Relaxed structures: P-3m1 ThCu2P2(0001) on R-3m Bi2Se3(0001)

1 cell of ThCu2P2(0001) on 1 of Bi2Se3(0001), with [1-210] along [1-210]; the film is strained by +3.8% and +3.8% in the plane and −2.1% along its normal. The learned potential PET-MAD placed the film on the substrate, for up to three pairs of terminations. DFT then relaxed up to 6 Å on each side of the interface, with the rest of the substrate held and the rest of the film rigid, and the same atoms of each slab alone.

The interface (6 Bi, 8 Cu, 8 P, 9 Se and 4 Th atoms), relaxed in r2SCAN+rVV10:
35
Lattice="4.1476 0 0 -2.0738 3.5919 0 0 0 67.2" pbc="T T F"
Se 0.008 0.007 7.649
Bi 2.08 1.204 9.188
Se 0.005 2.398 11.125
Bi 0 0 13.044
Se 2.074 1.197 14.602
Se 0 2.395 17.349
Bi 0 0 18.908
Se 2.074 1.197 20.843
Bi 0 2.395 22.779
Se 0 0 24.337
Se 2.074 1.197 27.084
Bi 0 2.395 28.643
Se 2.072 3.586 30.58
Bi 2.068 1.19 32.49
Se -0.002 2.385 34.052
Cu 0.004 2.377 36.539
P 2.076 3.571 36.982
Th 2.079 1.177 38.659
P 0.016 2.379 40.342
Cu -2.03 3.591 40.945
Cu -0.331 2.171 42.683
P 1.744 3.368 43.282
Th 1.744 0.974 44.965
P -0.33 2.171 46.644
Cu 1.744 3.367 47.246
Cu -0.331 2.171 49.024
P 1.744 3.368 49.624
Th 1.744 0.974 51.306
P -0.33 2.171 52.986
Cu 1.744 3.367 53.587
Cu -0.331 2.171 55.366
P 1.743 3.366 55.994
Th 1.742 0.97 57.665
P -0.333 2.167 59.366
Cu 1.742 3.364 59.555

The strained slab of P-3m1 ThCu2P2(0001) alone (8 Cu, 8 P and 4 Th atoms), relaxed in r2SCAN+rVV10:
20
Lattice="4.1476 0 0 -2.0738 3.5919 0 0 0 35.84" pbc="T T F"
Cu -0.02 2.349 6.462
P 2.05 3.544 6.711
Th 2.052 1.151 8.428
P -0.011 2.354 10.107
Cu 2.084 3.564 10.714
Cu -0.376 2.138 12.442
P 1.699 3.335 13.041
Th 1.699 0.942 14.723
P -0.375 2.138 16.403
Cu 1.699 3.334 17.005
Cu -0.376 2.138 18.783
P 1.699 3.335 19.383
Th 1.699 0.942 21.065
P -0.375 2.138 22.745
Cu 1.699 3.334 23.346
Cu -0.376 2.138 25.125
P 1.698 3.333 25.753
Th 1.697 0.937 27.424
P -0.378 2.134 29.125
Cu 1.697 3.331 29.314
